Relaxed structures from a DFT study of AlH2(N(CH3)3) adsorbed on Rh(111)

They can include metastable forms and reference structures, such as a clean host or a free molecule. Learned potentials proposed many of the starting structures, and made any amorphous part.

A slab (AlC3H11NRh64), relaxed in rev-vdW-DF2 with the first 32 atoms held:
80
Lattice="10.7803 0 0 -5.3901 9.336 0 0 0 25" pbc="T T F"
Rh 0 1.556 6
Rh 2.695 1.556 6
Rh 5.39 1.556 6
Rh 8.085 1.556 6
Rh -1.347 3.89 6
Rh 1.347 3.89 6
Rh 4.043 3.89 6
Rh 6.738 3.89 6
Rh -2.695 6.224 6
Rh 0 6.224 6
Rh 2.695 6.224 6
Rh 5.39 6.224 6
Rh -4.043 8.558 6
Rh -1.348 8.558 6
Rh 1.348 8.558 6
Rh 4.043 8.558 6
Rh 1.347 0.778 8.2
Rh 4.043 0.778 8.2
Rh 6.738 0.778 8.2
Rh 9.433 0.778 8.2
Rh 0 3.112 8.2
Rh 2.695 3.112 8.2
Rh 5.39 3.112 8.2
Rh 8.085 3.112 8.2
Rh -1.347 5.446 8.2
Rh 1.347 5.446 8.2
Rh 4.043 5.446 8.2
Rh 6.738 5.446 8.2
Rh -2.695 7.78 8.2
Rh 0 7.78 8.2
Rh 2.695 7.78 8.2
Rh 5.39 7.78 8.2
Rh 2.686 0.004 10.369
Rh 5.389 0.013 10.354
Rh 8.076 0.003 10.394
Rh 10.762 0.005 10.377
Rh 1.334 2.334 10.369
Rh 4.047 2.335 10.369
Rh 6.741 2.327 10.381
Rh 9.421 2.325 10.382
Rh -0.008 4.67 10.368
Rh 2.692 4.68 10.369
Rh 5.388 4.673 10.369
Rh 8.082 4.669 10.364
Rh -1.352 7.006 10.364
Rh 1.352 7.004 10.357
Rh 4.033 7.017 10.381
Rh 6.729 7.009 10.364
Rh 0.024 1.579 12.531
Rh 2.689 1.566 12.534
Rh 5.358 1.566 12.539
Rh -1.339 3.921 12.533
Rh 1.347 3.897 12.534
Rh 4.03 3.898 12.536
Rh 6.715 3.92 12.533
Rh -2.699 6.23 12.53
Rh -0.013 6.222 12.536
Rh 2.679 6.217 12.537
Rh 5.394 6.203 12.533
Rh 1.244 8.514 12.539
Rh -4.016 8.568 12.536
Rh -1.367 8.563 12.534
Rh 8.077 1.658 12.648
Rh 4.128 8.514 12.65
H 8.134 1.878 14.281
H 4.362 8.488 14.281
Al 2.601 9.285 14.3
H 1.504 7.124 15.94
H 0.173 9.159 15.933
H 6.325 1.396 16.296
H 3.246 7.192 16.322
N 2.269 9.078 16.256
C 6.32 0.327 16.551
C 2.263 7.619 16.562
H 9.693 0.006 16.789
H 8.714 1.502 16.786
C 8.714 0.434 17.041
H 6.088 0.196 17.621
H 2.037 7.467 17.631
H 8.522 0.31 18.119

A slab (AlC3H11NRh64), relaxed in rev-vdW-DF2 with the first 32 atoms held:
80
Lattice="10.7803 0 0 -5.3901 9.336 0 0 0 25" pbc="T T F"
Rh 0 1.556 6
Rh 2.695 1.556 6
Rh 5.39 1.556 6
Rh 8.085 1.556 6
Rh -1.347 3.89 6
Rh 1.347 3.89 6
Rh 4.043 3.89 6
Rh 6.738 3.89 6
Rh -2.695 6.224 6
Rh 0 6.224 6
Rh 2.695 6.224 6
Rh 5.39 6.224 6
Rh -4.043 8.558 6
Rh -1.348 8.558 6
Rh 1.348 8.558 6
Rh 4.043 8.558 6
Rh 1.347 0.778 8.2
Rh 4.043 0.778 8.2
Rh 6.738 0.778 8.2
Rh 9.433 0.778 8.2
Rh 0 3.112 8.2
Rh 2.695 3.112 8.2
Rh 5.39 3.112 8.2
Rh 8.085 3.112 8.2
Rh -1.347 5.446 8.2
Rh 1.347 5.446 8.2
Rh 4.043 5.446 8.2
Rh 6.738 5.446 8.2
Rh -2.695 7.78 8.2
Rh 0 7.78 8.2
Rh 2.695 7.78 8.2
Rh 5.39 7.78 8.2
Rh 2.686 0.003 10.369
Rh 5.389 0.013 10.353
Rh 8.077 0.003 10.394
Rh 10.762 0.004 10.378
Rh 1.334 2.334 10.369
Rh 4.046 2.335 10.368
Rh 6.741 2.327 10.381
Rh 9.421 2.325 10.382
Rh -0.008 4.67 10.368
Rh 2.692 4.68 10.369
Rh 5.388 4.673 10.369
Rh 8.082 4.669 10.364
Rh -1.352 7.006 10.364
Rh 1.352 7.004 10.357
Rh 4.033 7.018 10.381
Rh 6.729 7.009 10.364
Rh 0.024 1.579 12.531
Rh 2.689 1.566 12.534
Rh 5.358 1.565 12.539
Rh -1.339 3.921 12.533
Rh 1.347 3.897 12.534
Rh 4.03 3.898 12.536
Rh 6.715 3.92 12.533
Rh -2.699 6.23 12.53
Rh -0.013 6.222 12.536
Rh 2.679 6.217 12.537
Rh 5.394 6.203 12.533
Rh 1.244 8.514 12.537
Rh -4.016 8.568 12.536
Rh -1.367 8.563 12.534
Rh 8.077 1.658 12.649
Rh 4.128 8.514 12.652
H 8.139 1.875 14.283
H 4.354 8.486 14.285
Al 2.598 9.285 14.301
H 1.409 7.143 15.899
H 0.148 9.222 15.896
N 2.234 9.066 16.25
H 6.344 1.426 16.298
H 3.147 7.148 16.3
C 6.3 0.354 16.534
C 2.177 7.604 16.536
H 8.73 1.448 16.815
H 4.267 9.254 16.819
C 8.689 0.378 17.059
H 6.047 0.213 17.597
H 1.934 7.446 17.599
H 8.474 0.25 18.133

A slab (AlC3H11NRh64), relaxed in rev-vdW-DF2 with the first 32 atoms held:
80
Lattice="10.7803 0 0 -5.3901 9.336 0 0 0 25" pbc="T T F"
Rh 0 1.556 6
Rh 2.695 1.556 6
Rh 5.39 1.556 6
Rh 8.085 1.556 6
Rh -1.347 3.89 6
Rh 1.347 3.89 6
Rh 4.043 3.89 6
Rh 6.738 3.89 6
Rh -2.695 6.224 6
Rh 0 6.224 6
Rh 2.695 6.224 6
Rh 5.39 6.224 6
Rh -4.043 8.558 6
Rh -1.348 8.558 6
Rh 1.348 8.558 6
Rh 4.043 8.558 6
Rh 1.347 0.778 8.2
Rh 4.043 0.778 8.2
Rh 6.738 0.778 8.2
Rh 9.433 0.778 8.2
Rh 0 3.112 8.2
Rh 2.695 3.112 8.2
Rh 5.39 3.112 8.2
Rh 8.085 3.112 8.2
Rh -1.347 5.446 8.2
Rh 1.347 5.446 8.2
Rh 4.043 5.446 8.2
Rh 6.738 5.446 8.2
Rh -2.695 7.78 8.2
Rh 0 7.78 8.2
Rh 2.695 7.78 8.2
Rh 5.39 7.78 8.2
Rh 2.688 0.012 10.369
Rh 5.382 0.007 10.369
Rh 8.079 0.002 10.364
Rh 10.775 0.006 10.367
Rh -1.35 2.337 10.364
Rh 1.35 2.348 10.382
Rh 4.029 2.348 10.378
Rh 6.728 2.338 10.364
Rh 0.008 4.669 10.381
Rh 2.688 4.674 10.394
Rh 5.372 4.669 10.381
Rh 8.08 4.667 10.369
Rh -1.347 6.998 10.368
Rh 1.336 6.997 10.353
Rh 4.043 6.997 10.357
Rh 6.726 6.999 10.369
Rh -0.023 1.533 12.533
Rh 2.687 1.524 12.531
Rh 5.395 1.528 12.536
Rh 8.078 1.556 12.53
Rh -1.385 3.895 12.533
Rh 6.758 3.897 12.533
Rh -2.709 6.231 12.536
Rh -0.024 6.247 12.538
Rh 5.388 6.242 12.537
Rh 2.681 6.336 12.537
Rh -4.049 8.555 12.534
Rh -1.359 8.558 12.534
Rh 1.333 8.572 12.534
Rh 4.037 8.57 12.536
Rh 1.255 3.846 12.648
Rh 4.123 3.839 12.652
H 1.099 3.679 14.281
H 4.264 3.662 14.285
Al 2.689 4.777 14.3
H 1.456 6.887 15.908
H 3.887 6.91 15.907
N 2.688 5.194 16.251
H 0.572 5.388 16.303
H 4.8 5.428 16.298
C 1.46 5.989 16.542
C 3.901 6.011 16.539
H 1.812 3.346 16.807
H 3.601 3.365 16.809
C 2.7 3.943 17.053
H 1.449 6.273 17.607
H 3.91 6.294 17.605
H 2.696 4.187 18.128

A slab (AlC3H11NRh64), relaxed in rev-vdW-DF2 with the first 32 atoms held:
80
Lattice="10.7803 0 0 -5.3901 9.336 0 0 0 25" pbc="T T F"
Rh 0 1.556 6
Rh 2.695 1.556 6
Rh 5.39 1.556 6
Rh 8.085 1.556 6
Rh -1.347 3.89 6
Rh 1.347 3.89 6
Rh 4.043 3.89 6
Rh 6.738 3.89 6
Rh -2.695 6.224 6
Rh 0 6.224 6
Rh 2.695 6.224 6
Rh 5.39 6.224 6
Rh -4.043 8.558 6
Rh -1.348 8.558 6
Rh 1.348 8.558 6
Rh 4.043 8.558 6
Rh 1.347 0.778 8.2
Rh 4.043 0.778 8.2
Rh 6.738 0.778 8.2
Rh 9.433 0.778 8.2
Rh 0 3.112 8.2
Rh 2.695 3.112 8.2
Rh 5.39 3.112 8.2
Rh 8.085 3.112 8.2
Rh -1.347 5.446 8.2
Rh 1.347 5.446 8.2
Rh 4.043 5.446 8.2
Rh 6.738 5.446 8.2
Rh -2.695 7.78 8.2
Rh 0 7.78 8.2
Rh 2.695 7.78 8.2
Rh 5.39 7.78 8.2
Rh 2.688 0.004 10.363
Rh 5.387 0.006 10.364
Rh 8.085 0.015 10.384
Rh 10.765 0.002 10.354
Rh 1.338 2.346 10.354
Rh 4.041 2.337 10.368
Rh 6.745 2.339 10.378
Rh 9.429 2.336 10.395
Rh -0.013 4.66 10.384
Rh 2.681 4.67 10.37
Rh 5.393 4.666 10.367
Rh 8.085 4.66 10.378
Rh -1.354 7.002 10.364
Rh 1.338 7.008 10.368
Rh 4.034 7.014 10.37
Rh 6.735 7.003 10.368
Rh 0.09 1.504 12.54
Rh 2.698 1.564 12.535
Rh 5.347 1.562 12.535
Rh 1.356 3.896 12.54
Rh 4.025 3.9 12.534
Rh 6.687 3.92 12.534
Rh 0.003 6.249 12.532
Rh 2.688 6.228 12.534
Rh 5.373 6.235 12.534
Rh -2.722 6.258 12.535
Rh 1.327 8.543 12.532
Rh 4.042 8.549 12.54
Rh -4.048 8.552 12.535
Rh -1.357 8.563 12.529
Rh 7.991 1.52 12.644
Rh -1.363 3.99 12.644
H 7.748 1.505 14.275
Al -1.262 2.285 14.299
H -1.469 4.208 14.275
H -0.072 0.174 15.937
H 1.166 2.267 15.932
H 8.964 0.164 16.313
N -0.924 2.091 16.255
H 0.336 3.802 16.299
C 9.926 0.633 16.558
C 0.388 2.735 16.551
H 7.813 2.263 16.789
H -2.057 3.802 16.785
C 8.772 2.735 17.04
H 10.155 0.489 17.627
H 0.626 2.611 17.62
H 8.97 2.621 18.118
